Relaxed structures from a DFT study of the aqueous equilibrium [Cd(H2O)7]²⁺ + C3H2O4²⁻ ⇌ [Cd(C3H2O4)(H2O)6] + H2O; ligand, in any protonation state: malonate

They can include metastable forms and fragments. Learned potentials proposed many of the starting structures.

A dissolved species (3 C, 1 Cd, 12 H and 9 O atoms, singlet), relaxed in B3LYP-D4 in a continuum of water:
25
pbc="F F F"
Cd -0.985 -0.573 0.508
O 1.055 -0.677 -0.482
C 1.999 0.104 -0.125
O 2.198 0.48 1.06
C 2.89 0.642 -1.225
C 2.284 1.87 -1.939
O 1.156 2.31 -1.564
O 2.97 2.371 -2.863
H 3.868 0.941 -0.82
H 3.058 -0.132 -1.989
O -2.167 -1.097 -1.465
O -3.069 -0.464 1.575
O 0.088 -0.085 2.536
O -0.987 1.674 -0.126
O -0.992 -2.892 0.958
H -0.086 -3.242 0.967
H -0.158 1.868 -0.653
H -0.253 0.732 2.932
H -3.059 0.136 2.339
H -2.232 -2.056 -1.603
H -3.762 -0.116 0.99
H -1.728 1.896 -0.711
H 0.965 0.162 2.111
H -1.707 -0.76 -2.251
H -1.345 -3.092 1.841

A dissolved species (3 C, 1 Cd, 10 H and 8 O atoms, singlet), relaxed in B3LYP-D4 in a continuum of water:
22
pbc="F F F"
Cd -0.097 -1.107 0.267
O 1.57 0.554 -0.008
C 0.838 1.412 0.575
O -0.177 1.059 1.249
C 1.104 2.879 0.355
C 0.349 3.402 -0.89
O -0.332 2.587 -1.582
O 0.467 4.626 -1.139
H 0.777 3.47 1.222
H 2.177 3.06 0.195
O -1.001 -0.013 -1.613
O 0.93 -2.206 2.056
O -2.118 -2.04 0.926
O 0.54 -2.842 -1.142
H -1.97 -0.035 -1.612
H -0.753 0.955 -1.568
H 0.689 -3.145 2.117
H 1.898 -2.197 1.984
H -2.768 -1.366 1.187
H -2.542 -2.532 0.202
H 0.329 -3.719 -0.782
H 0.088 -2.804 -2.001

A dissolved species (3 C, 1 Cd, 8 H and 7 O atoms, singlet), relaxed in B3LYP-D4 in a continuum of water:
19
pbc="F F F"
Cd -0.359 -0.562 0.385
O 0.503 -0.464 -1.673
C 0.731 0.652 -2.264
O 1.057 0.732 -3.463
C 0.616 1.943 -1.44
C -0.791 2.228 -0.897
O -1.293 1.402 -0.05
O -1.387 3.252 -1.279
H 0.946 2.791 -2.049
H 1.291 1.842 -0.573
O -1.628 -0.759 2.321
O 1.62 -0.516 1.581
O -0.984 -2.755 0.015
H 1.597 -1.069 2.379
H -1.288 -1.432 2.933
H -0.943 -3.309 0.812
H -1.646 0.066 2.834
H -0.417 -3.201 -0.636
H 2.376 -0.842 1.065

A dissolved species (3 C, 1 Cd, 12 H and 9 O atoms, singlet), relaxed in B3LYP-D4 in a continuum of water:
25
pbc="F F F"
Cd -0.883 -0.58 0.531
O 1.093 -0.601 -0.586
C 2.031 0.204 -0.27
O 2.283 0.572 0.908
C 2.846 0.784 -1.408
C 2.177 2.018 -2.051
O 1.052 2.409 -1.618
O 2.811 2.572 -2.982
H 3.842 1.089 -1.055
H 2.978 0.033 -2.201
O -1.953 -1.307 -1.44
O -3.014 -0.298 1.475
O 0.276 -0.039 2.499
O -0.96 1.685 -0.039
O -0.91 -2.851 1.159
H -1.046 -2.974 2.113
H -0.181 1.913 -0.626
H 1.14 0.173 2.033
H -3.043 0.454 2.089
H -1.475 -1.001 -2.228
H -3.282 -1.066 2.005
H -1.751 1.911 -0.551
H 0.448 -0.83 3.034
H -2.845 -0.932 -1.526
H -1.634 -3.339 0.735

A dissolved species (3 C, 1 Cd, 8 H and 7 O atoms, singlet), relaxed in B3LYP-D4 in a continuum of water:
19
pbc="F F F"
Cd -0.644 -0.094 -0.404
O -0.13 1.785 0.652
C 1.044 2.015 1.12
O 1.394 3.127 1.555
C 2.046 0.853 1.168
C 2.439 0.292 -0.206
O 1.521 -0.249 -0.923
O 3.629 0.364 -0.566
H 1.575 0.033 1.737
H 2.948 1.177 1.696
O -2.91 0.359 -0.145
O -1.199 -0.557 -2.598
O -0.857 -2.023 0.853
H -3.125 0.657 0.754
H -0.494 -1.038 -3.061
H -0.116 -2.636 0.712
H -1.656 -2.533 0.638
H -3.476 -0.416 -0.298
H -1.989 -1.117 -2.683

A dissolved species (3 C, 1 Cd, 12 H and 9 O atoms, singlet), relaxed in B3LYP-D4 in a continuum of water:
25
pbc="F F F"
Cd -0.836 -0.721 -0.446
O 1.327 -0.496 0.199
C 2.015 0.523 -0.144
O 1.915 1.104 -1.257
C 2.966 1.084 0.893
C 2.271 2.034 1.892
O 1.024 2.235 1.79
O 3.007 2.563 2.76
H 3.779 1.645 0.408
H 3.415 0.267 1.477
O -0.24 0.246 -2.495
O -3.142 -0.738 -0.9
O -0.683 -2.849 -1.438
O -1.228 -1.93 1.544
O -1.17 1.349 0.587
H -0.813 0.998 -2.712
H 0.622 0.643 -2.16
H -3.355 -1.279 -1.678
H -3.475 0.15 -1.111
H -0.769 -2.808 -2.405
H -1.391 -3.447 -1.147
H -0.923 -1.435 2.323
H -2.175 -2.081 1.698
H -0.317 1.644 1.02
H -1.823 1.299 1.302

A dissolved species (3 C, 1 Cd, 14 H and 10 O atoms, singlet), relaxed in B3LYP-D4 in a continuum of water:
28
pbc="F F F"
Cd 0.553 -0.633 -0.758
O -0.998 -0.858 0.893
C -2.005 -0.078 0.961
O -2.733 0.22 -0.022
C -2.292 0.556 2.308
C -1.408 1.786 2.603
O -1.699 2.458 3.617
O -0.433 2.049 1.826
H -3.343 0.867 2.379
H -2.096 -0.171 3.111
O 0.783 -2.548 -2.197
O 0.096 1.745 -0.809
O 1.758 -2.25 0.571
O 2.496 0.053 -1.879
O -1.395 -0.578 -2.174
O 1.731 0.413 1.317
H 0.416 -2.367 -3.077
H 1.703 -2.813 -2.356
H -0.209 1.925 0.119
H -0.674 1.922 -1.37
H 2.541 -2.609 0.124
H 2.101 -1.599 1.211
H 2.464 1.003 -2.078
H 2.586 -0.384 -2.741
H -2.024 -0.262 -1.462
H -1.351 0.14 -2.825
H 0.991 0.986 1.631
H 2.442 1.026 1.077

A dissolved species (3 C, 1 Cd, 12 H and 9 O atoms, singlet), relaxed in B3LYP-D4 in a continuum of water:
25
pbc="F F F"
Cd -0.692 -0.544 0.747
O -0.542 1.757 -1.743
C 0.442 1.814 -0.958
O 0.438 1.355 0.233
C 1.74 2.414 -1.457
C 2.703 1.357 -2.039
O 2.391 0.13 -1.971
O 3.762 1.792 -2.553
H 2.268 2.916 -0.632
H 1.545 3.158 -2.242
O -2.358 0.127 -0.76
O 0.67 -1.554 -0.859
O -1.919 0.378 2.534
O 0.89 -1.115 2.394
O -1.784 -2.619 0.971
H -1.776 0.79 -1.243
H -2.562 -0.569 -1.405
H 0.147 -1.917 -1.59
H 1.27 -0.866 -1.273
H -2.855 0.499 2.302
H -1.926 -0.197 3.316
H 0.478 -1.469 3.199
H 1.486 -1.818 2.087
H -2.588 -2.55 1.511
H -1.228 -3.269 1.431

A dissolved species with 12 outer waters (3 C, 1 Cd, 36 H and 21 O atoms, singlet), relaxed in B3LYP-D4 in a continuum of water:
61
pbc="F F F"
Cd -0.65 -0.283 1.02
O 1.539 -0.699 0.393
C 2.495 0.088 0.714
O 2.608 0.627 1.841
C 3.503 0.432 -0.371
C 2.997 1.591 -1.245
O 1.748 1.619 -1.505
O 3.825 2.424 -1.671
H 4.474 0.697 0.063
H 3.63 -0.433 -1.04
O -1.647 -0.796 -1
O -2.732 0.436 1.842
O 0.389 -0.061 3.162
O -0.148 1.924 0.45
O -1.125 -2.526 1.614
H -0.521 -2.739 2.377
H 0.563 1.849 -0.231
H 1.279 0.234 2.815
H -2.504 0.941 2.664
H -0.986 -0.601 -1.718
H -3.205 -0.387 2.13
H -0.86 2.438 0.001
H 0.524 -0.99 3.459
H -2.382 -0.151 -1.1
H -0.89 -3.144 0.903
O 2.072 -3.214 -0.45
H 1.485 -3.338 -1.23
H 1.914 -2.275 -0.19
O 0.48 -3.124 -2.734
H -0.44 -3.403 -2.611
H 0.438 -2.14 -2.786
O 2.709 4.662 -2.908
H 3.107 3.864 -2.484
H 1.762 4.436 -2.968
O 0.325 -0.366 -2.769
H 0.908 0.247 -2.262
H 0.019 0.163 -3.545
O -0.474 1.372 -4.757
H -0.331 2.139 -4.144
H -1.429 1.357 -4.924
O -3.607 1.145 -0.656
H -4.561 1.068 -0.806
H -3.463 0.984 0.307
O 0.125 3.287 -2.896
H -0.644 3.374 -2.293
H 0.762 2.712 -2.4
O -2.01 3.301 -1.041
H -2.715 2.61 -0.984
H -2.394 4.107 -0.663
O -1.608 1.665 3.976
H -0.829 1.073 3.86
H -1.945 1.478 4.865
O 2.303 -4.29 2.034
H 2.047 -5.225 2.048
H 2.16 -3.994 1.098
O -3.744 -2.023 2.327
H -3.923 -2.287 3.242
H -2.851 -2.384 2.121
O 0.663 -2.808 3.583
H 0.446 -3.296 4.392
H 1.319 -3.369 3.084

A dissolved species with 12 outer waters (3 C, 1 Cd, 38 H and 22 O atoms, singlet), relaxed in B3LYP-D4 in a continuum of water:
64
pbc="F F F"
Cd 0.333 -1.201 -1.185
O -1.126 -1.608 0.688
C -2.245 -1.033 0.85
O -3.121 -0.953 -0.058
C -2.526 -0.382 2.189
C -1.829 0.975 2.368
O -2.196 1.669 3.343
O -0.917 1.308 1.544
H -3.604 -0.238 2.335
H -2.155 -1.03 2.999
O 0.852 -2.342 -3.286
O -0.426 1.063 -1.167
O 1.127 -3.27 -0.402
O 2.385 -0.307 -2.047
O -1.82 -1.438 -2.292
O 1.394 -0.152 0.844
H 0.125 -2.974 -3.487
H 1.647 -2.891 -3.12
H -0.751 1.202 -0.247
H -1.193 1.2 -1.776
H 1.781 -3.608 -1.056
H 1.648 -3.133 0.414
H 2.321 0.689 -2.045
H 2.432 -0.566 -2.981
H -2.412 -1.34 -1.49
H -2 -0.625 -2.806
H 0.584 0.211 1.263
H 1.984 0.63 0.739
O 4.292 -1.86 -0.738
H 3.877 -2.048 0.132
H 3.694 -1.196 -1.147
O -0.868 3.937 4.057
H -1.375 3.117 3.821
H -0.221 3.995 3.323
O -2.529 1.233 -2.891
H -3.281 1.363 -2.257
H -2.568 1.97 -3.519
O -4.328 1.347 -0.852
H -3.983 0.508 -0.456
H -5.262 1.173 -1.042
O 2.817 2.219 0.757
H 2.113 2.769 1.191
H 3.642 2.393 1.233
O 0.627 3.499 1.702
H 0.334 4.112 1.011
H 0.004 2.72 1.643
O 2.798 -2.272 1.659
H 3.292 -2.203 2.489
H 2.327 -1.408 1.53
O 0.09 -2.803 2.863
H 1.033 -2.787 2.624
H -0.345 -2.348 2.105
O 1.936 2.32 -1.849
H 1.02 2.049 -1.612
H 2.377 2.429 -0.978
O -1.48 -3.814 -3.555
H -1.892 -3.837 -4.432
H -1.805 -2.98 -3.136
O 3.072 -3.734 -2.299
H 3.677 -3.148 -1.774
H 3.552 -4.558 -2.468
O -2.565 6.089 3.952
H -2.42 6.581 4.774
H -1.946 5.318 4.006
